Relaxed structures from a DFT study of these cases:
- bis(ethylcyclopentadienyl)ruthenium adsorbed on a full inhibitor layer of butanethiol (bound by BuSH → C4H9S* + ½ H2; 6.1 per nm²) on bare Cu(111)
- the reaction Ru(EtCp)2 → C14H17Ru* + H* (by C-H scission; Ru(EtCp)2 = bis(ethylcyclopentadienyl)ruthenium) at a full inhibitor layer of butanethiol (bound by BuSH → C4H9S* + ½ H2; 6.1 per nm²) on bare Cu(111)
- the reaction [C4H9S]* + Ru(EtCp)2 → EtCp* + [C4H9S]Ru(EtCp) (Ru(EtCp)2 = bis(ethylcyclopentadienyl)ruthenium) at a full inhibitor layer of butanethiol (bound by BuSH → C4H9S* + ½ H2; 6.1 per nm²) on bare Cu(111)
- the reaction Ru(EtCp)2 → Ru(EtCp)* + EtCp* (Ru(EtCp)2 = bis(ethylcyclopentadienyl)ruthenium) at a full inhibitor layer of butanethiol (bound by BuSH → C4H9S* + ½ H2; 6.1 per nm²) on bare Cu(111)
- bis(ethylcyclopentadienyl)ruthenium adsorbed on a full inhibitor layer of butanethiol (bound by BuSH → C4H9S* + ½ H2; 6.1 per nm²), less one molecule per cell, on bare Cu(111)
- the reaction Ru(EtCp)2 → C14H17Ru* + H* (by C-H scission; Ru(EtCp)2 = bis(ethylcyclopentadienyl)ruthenium) at a full inhibitor layer of butanethiol (bound by BuSH → C4H9S* + ½ H2; 6.1 per nm²), less one molecule per cell, on bare Cu(111)
- the reaction [C4H9S]* + Ru(EtCp)2 → EtCp* + [C4H9S]Ru(EtCp) (Ru(EtCp)2 = bis(ethylcyclopentadienyl)ruthenium) at a full inhibitor layer of butanethiol (bound by BuSH → C4H9S* + ½ H2; 6.1 per nm²), less one molecule per cell, on bare Cu(111)

They can include metastable forms and reference structures, such as a clean host or a free molecule. Learned potentials proposed many of the starting structures, and made any amorphous part.

A slab (C35Cu108H72S7), relaxed in r2SCAN+rVV10 with the first 54 atoms held:
222
Lattice="13.0813 0 0 -6.5407 11.3288 0 0 0 32.5" pbc="T T F"
Cu 2.907 0 6
Cu 7.267 0 6
Cu 11.628 0 6
Cu 0.727 1.259 6
Cu 5.087 1.259 6
Cu 9.448 1.259 6
Cu -1.454 2.518 6
Cu 2.907 2.518 6
Cu 7.267 2.518 6
Cu 0.727 3.776 6
Cu 5.087 3.776 6
Cu 9.448 3.776 6
Cu -1.454 5.035 6
Cu 2.907 5.035 6
Cu 7.267 5.035 6
Cu -3.634 6.294 6
Cu 0.727 6.294 6
Cu 5.087 6.294 6
Cu -1.454 7.553 6
Cu 2.907 7.553 6
Cu 7.267 7.553 6
Cu -3.634 8.811 6
Cu 0.727 8.811 6
Cu 5.087 8.811 6
Cu -5.814 10.07 6
Cu -1.453 10.07 6
Cu 2.907 10.07 6
Cu 1.454 0 8.056
Cu 5.814 0 8.056
Cu 10.174 0 8.056
Cu -0.727 1.259 8.056
Cu 3.634 1.259 8.056
Cu 7.994 1.259 8.056
Cu 1.454 2.518 8.056
Cu 5.814 2.518 8.056
Cu 10.174 2.518 8.056
Cu -0.727 3.776 8.056
Cu 3.634 3.776 8.056
Cu 7.994 3.776 8.056
Cu -2.907 5.035 8.056
Cu 1.454 5.035 8.056
Cu 5.814 5.035 8.056
Cu -0.727 6.294 8.056
Cu 3.634 6.294 8.056
Cu 7.994 6.294 8.056
Cu -2.907 7.553 8.056
Cu 1.454 7.553 8.056
Cu 5.814 7.553 8.056
Cu -5.087 8.811 8.056
Cu -0.727 8.811 8.056
Cu 3.634 8.811 8.056
Cu -2.907 10.07 8.056
Cu 1.454 10.07 8.056
Cu 5.814 10.07 8.056
Cu 6.537 1.233 10.131
Cu 10.888 1.247 10.145
Cu 2.163 1.262 10.129
Cu -0.011 2.511 10.07
Cu 4.37 2.484 10.122
Cu 8.715 2.513 10.095
Cu 6.521 3.741 10.112
Cu 2.186 3.771 10.089
Cu 10.893 3.757 10.098
Cu -0.028 5.04 10.113
Cu 4.33 4.991 10.127
Cu 8.73 5.021 10.1
Cu -2.192 6.304 10.101
Cu 2.185 6.277 10.12
Cu 6.538 6.291 10.092
Cu -0.015 7.535 10.076
Cu 4.356 7.538 10.074
Cu 8.715 7.538 10.098
Cu -2.198 8.807 10.133
Cu 2.179 8.796 10.113
Cu 6.536 8.801 10.13
Cu -4.363 10.076 10.089
Cu 0.007 10.051 10.122
Cu 4.366 10.066 10.101
Cu -2.186 11.304 10.095
Cu 2.181 11.309 10.096
Cu 6.536 11.31 10.097
Cu 2.854 0.041 12.135
Cu 9.449 1.247 12.144
Cu 0.711 1.286 12.142
Cu 2.903 2.547 12.127
Cu -1.442 2.558 12.147
Cu 0.71 3.789 12.06
Cu 7.266 5.001 12.073
Cu 5.093 6.228 12.077
Cu -3.639 6.314 12.141
Cu 0.735 6.264 12.126
Cu 2.943 7.483 12.134
Cu -3.652 8.82 12.145
Cu 0.759 8.751 12.143
Cu 5.113 8.753 12.14
Cu -5.81 10.103 12.131
Cu 2.919 10.09 12.137
Cu 5.097 1.197 12.171
Cu 7.256 2.546 12.161
Cu 5.103 3.743 12.208
Cu 9.441 3.713 12.153
Cu -1.459 5.041 12.154
Cu 2.861 5.039 12.243
Cu 7.242 7.438 12.176
Cu -1.496 7.57 12.163
Cu -1.411 10.025 12.159
Cu 0.752 11.23 12.169
Cu 5.094 11.262 12.168
S 7.953 1.215 13.925
S 12.349 1.208 13.944
S 10.125 4.929 13.937
S -0.053 7.536 13.933
S 7.953 8.693 13.911
S 3.679 8.9 13.913
S -2.26 11.158 13.941
C 3.218 3.159 14.185
H 2.911 2.121 14.274
C 2.343 4.281 14.338
C 4.556 3.631 14.422
H 1.262 4.233 14.416
H 5.952 6.562 14.495
H 5.428 3.007 14.563
C 3.138 5.413 14.632
C 4.495 5.002 14.738
H 7.236 4.42 14.795
H 2.76 6.404 14.841
H -1.221 3.738 15.114
H 0.929 0.016 15.224
H 9.76 0.258 15.181
C 5.637 5.822 15.246
H -3.647 7.266 15.157
H 1.358 8.993 15.231
H -0.321 9.572 15.176
C 9.143 1.144 15.343
H 1.218 1.767 15.269
H 9.783 2.025 15.256
C -1.752 4.672 15.32
H -1.045 5.504 15.266
C -4.019 8.278 15.335
H 5.608 8.522 15.297
C 0.311 8.696 15.331
H -3.179 8.976 15.28
H 5.112 10.21 15.319
C 0.455 0.993 15.357
C 4.749 9.183 15.392
H 5.922 0.531 15.54
C 4.831 0.558 15.549
H 4.52 1.598 15.559
C 6.845 4.987 15.645
H 7.66 5.619 16.001
H 5.281 6.405 16.104
H 6.589 4.275 16.436
H 7.449 7.698 16.621
C 0.031 7.995 16.648
H 3.446 7.964 16.592
C -4.789 8.396 16.638
H 7.762 0.208 16.692
H 12.013 0.359 16.735
C -0.281 1.116 16.678
C 8.404 1.097 16.667
H 7.739 1.965 16.745
H -0.794 2.082 16.714
H 9.963 3.752 16.707
C -2.482 4.642 16.651
H -3.165 5.495 16.7
H 0.602 7.058 16.682
H -1.029 7.711 16.686
C 3.964 8.928 16.664
H -5.23 9.398 16.712
H -3.386 11.119 16.652
H 3.179 9.686 16.759
H -1.927 10.158 16.811
C -2.297 11.185 16.755
H 1.147 0.007 17.842
H 9.988 0.182 17.805
H 1.439 1.734 17.819
H 10.018 1.925 17.834
H -0.801 3.883 17.776
C -1.533 4.695 17.846
H -0.955 5.622 17.797
H -3.454 7.148 17.779
H 5.56 8.1 17.834
H -0.156 9.788 17.835
C 0.645 0.981 17.883
C 9.344 1.064 17.87
C -3.934 8.127 17.873
C 0.38 8.835 17.874
H -3.123 8.857 17.919
C 4.849 8.927 17.908
H 1.444 9.085 17.85
H 5.456 9.838 17.931
C 4.595 0.62 18.032
H 4.168 1.627 17.965
H 5.681 0.758 18.081
C -0.097 1.116 19.207
C 8.59 1.051 19.192
C -2.266 4.619 19.18
H 7.575 7.396 19.178
H -1.01 7.868 19.234
H 3.444 7.895 19.199
C 0.054 8.114 19.176
C 8.339 8.177 19.163
C 4.052 8.803 19.2
H 7.938 0.175 19.263
H 12.211 0.35 19.305
H 7.959 1.938 19.292
H -0.59 2.088 19.285
H 10.258 3.683 19.274
H -2.984 5.437 19.279
H 0.611 7.176 19.252
H -5.254 9.138 19.269
H 3.376 9.652 19.332
H -3.515 11.11 19.276
C -2.433 11.264 19.302
H -1.965 10.284 19.428
H 9.273 1.029 20.044
H -1.573 4.682 20.021
H -4.106 8.041 20.04
H 0.306 8.722 20.047
H 0.581 1.016 20.058
H 4.71 8.763 20.071
H 4.34 0.53 20.187

A molecule (C11H18RuS), relaxed in r2SCAN+rVV10:
31
C11H18RuS
C -0.5 -2.141 2.061
C 0.814 -1.517 1.612
C 1.408 -2.224 0.402
C 2.709 -1.611 -0.088
S 2.508 0.056 -0.817
H -1.244 -2.107 1.261
H -0.366 -3.19 2.337
H -0.918 -1.621 2.925
H 1.538 -1.544 2.434
H 0.667 -0.462 1.365
H 1.599 -3.276 0.651
H 0.687 -2.22 -0.422
H 3.167 -2.225 -0.866
H 3.43 -1.512 0.728
Ru 0.74 1.028 -1.606
C -1.097 0.06 -1.58
C -1.207 1.289 -0.827
C -1.588 1.404 0.613
C -0.79 2.448 1.385
C -0.967 2.367 -1.746
C -0.699 1.823 -3.032
C -0.764 0.396 -2.94
H -1.265 -0.932 -1.187
H -2.658 1.642 0.668
H -1.469 0.425 1.082
H -0.93 3.447 0.968
H 0.276 2.216 1.346
H -1.101 2.479 2.429
H -0.942 3.415 -1.491
H -0.434 2.386 -3.914
H -0.606 -0.299 -3.751
